Relaxed point defects in CuSiAsS (Pmn21)

Each is one defect in a periodic cell, named by the atoms that it adds and removes. Nearby atoms may have rearranged, and its site needn't be the most stable one. Unless it was free, the lattice is the bulk crystal's, which may come from another functional.

One interstitial H atom (As12Cu12HS12Si12, charge +1), loosely relaxed in r2SCAN:
49
Lattice="3.7684 -7.505 5.3863 3.7684 -7.505 -5.3863 7.5368 7.505 0" pbc="T T T"
As 9.46 -2.739 -4.147
S 5.672 -6.6 -3.989
S 9.432 0.902 -3.987
Si 5.695 -4.767 -2.927
Si 9.446 -4.759 -2.93
Si 9.433 2.727 -2.922
Cu 5.663 -8.431 -2.603
Cu 5.752 -0.93 -2.639
Cu 9.451 -0.932 -2.602
As 3.801 -4.827 -1.478
As 7.575 -4.793 -1.458
As 11.322 -4.829 -1.469
As 7.562 2.696 -1.458
S 11.335 -8.462 -1.317
S 7.554 -8.444 -1.315
S 11.329 -0.966 -1.306
S 7.585 -0.945 -1.29
S 3.969 -0.945 -1.198
Si 11.321 -2.805 -0.264
Si 7.577 -10.263 -0.247
Si 11.349 -10.276 -0.234
Si 3.808 -2.874 -0.166
Si 7.576 -2.774 -0.23
Si 7.566 4.706 -0.224
Cu 7.55 -14.077 0.128
Cu 3.808 -6.644 0.091
Cu 7.617 -6.612 0.062
Cu 11.331 -6.633 0.08
Cu 3.793 0.944 0.132
Cu 7.567 0.893 0.094
As 5.672 -10.287 1.192
As 9.455 -10.253 1.223
As 9.459 -2.743 1.234
S 5.719 -6.538 1.334
As 1.91 -2.751 1.256
As 5.694 -2.721 1.261
S 9.459 -6.6 1.392
S 5.686 0.919 1.387
S 9.457 0.903 1.38
Cu 5.032 -8.375 2.369
Si 9.447 -4.768 2.458
Si 5.679 -4.749 2.481
Si 9.446 2.72 2.471
Cu 5.675 -0.89 2.795
Cu 9.469 -0.926 2.779
H 6.553 -8.554 3.475
As 3.8 -4.798 3.935
As 7.567 -4.801 3.929
S 11.297 -0.923 4.161

One interstitial H atom (As12Cu12HS12Si12, charge -1), loosely relaxed in r2SCAN:
49
Lattice="3.7684 -7.505 5.3863 3.7684 -7.505 -5.3863 7.5368 7.505 0" pbc="T T T"
As 9.436 -2.734 -4.125
S 5.652 -6.608 -4.03
S 9.395 0.907 -3.977
Si 5.611 -4.8 -2.92
Si 9.399 -4.75 -2.887
Si 9.383 2.735 -2.899
Cu 5.638 -8.483 -2.663
Cu 5.632 -0.806 -2.653
Cu 9.398 -0.918 -2.571
As 3.727 -4.884 -1.465
As 11.311 -4.78 -1.466
As 7.505 -4.81 -1.445
As 7.497 2.735 -1.449
S 7.479 -8.438 -1.263
S 11.301 -8.441 -1.263
S 11.31 -0.964 -1.302
S 3.738 -0.877 -1.338
S 7.509 -0.908 -1.287
H 5.513 -2.859 -1.228
Si 4.169 -2.785 -0.47
Si 7.513 -10.271 -0.206
Si 11.305 -10.269 -0.194
Si 7.417 -2.763 -0.241
Si 11.281 -2.775 -0.216
Si 7.587 4.742 -0.186
Cu 7.508 -14.123 0.098
Cu 3.714 -6.661 0.114
Cu 7.506 -6.594 0.113
Cu 11.309 -6.579 0.084
Cu 3.79 0.899 0.103
Cu 7.515 0.931 0.104
As 2.021 -2.733 1.125
As 9.372 -2.697 1.207
As 5.625 -10.241 1.267
As 9.401 -10.238 1.258
S 5.617 -6.566 1.403
S 9.415 -6.515 1.365
As 5.668 -2.716 1.381
S 5.643 0.918 1.441
S 9.387 0.938 1.425
Si 9.413 2.823 2.421
Si 5.634 -4.761 2.525
Si 9.393 -4.697 2.456
Cu 5.609 -8.398 2.791
Cu 9.394 -0.911 2.787
Cu 5.621 -0.881 2.883
As 3.732 -4.789 3.951
As 7.538 -4.788 3.963
S 11.272 -0.952 4.098

One interstitial H atom (As12Cu12HS12Si12, atomic moments summing to 0.8 μB), loosely relaxed in r2SCAN:
49
Lattice="3.7684 -7.505 5.3863 3.7684 -7.505 -5.3863 7.5368 7.505 0" pbc="T T T"
As 9.443 -2.725 -4.139
S 5.639 -6.606 -3.995
S 9.402 0.922 -3.994
Si 5.628 -4.796 -2.91
Si 9.4 -4.737 -2.897
Si 9.399 2.744 -2.913
Cu 5.641 -8.471 -2.639
Cu 9.42 -0.906 -2.602
Cu 5.582 -1.102 -2.435
As 3.746 -4.829 -1.458
As 11.304 -4.783 -1.46
H 5.324 -2.563 -1.454
As 7.52 -4.798 -1.424
As 7.529 2.714 -1.439
S 7.505 -8.439 -1.291
S 11.297 -8.424 -1.277
S 7.581 -0.921 -1.251
S 11.308 -0.949 -1.303
S 3.589 -0.792 -1.279
Si 4.001 -2.711 -0.418
Si 7.522 -10.272 -0.241
Si 11.332 -10.258 -0.229
Si 7.548 -2.766 -0.191
Si 11.305 -2.77 -0.227
Si 7.582 4.738 -0.202
Cu 7.521 -14.113 0.1
Cu 3.73 -6.628 0.097
Cu 7.561 -6.618 0.126
Cu 11.262 -6.579 0.116
Cu 7.534 0.923 0.121
Cu 3.763 0.964 0.141
As 9.422 -10.28 1.208
As 5.647 -10.242 1.24
As 1.987 -2.742 1.165
As 9.437 -2.756 1.258
As 5.68 -2.705 1.283
S 5.634 -6.554 1.375
S 5.646 0.935 1.425
S 9.411 0.909 1.418
S 9.413 -6.665 1.479
Si 9.418 2.779 2.436
Si 9.415 -4.785 2.486
Si 5.631 -4.742 2.479
Cu 5.558 -8.395 2.738
Cu 5.633 -0.894 2.824
Cu 9.403 -0.93 2.796
As 3.75 -4.797 3.935
As 7.528 -4.776 3.938
S 11.272 -0.943 4.105
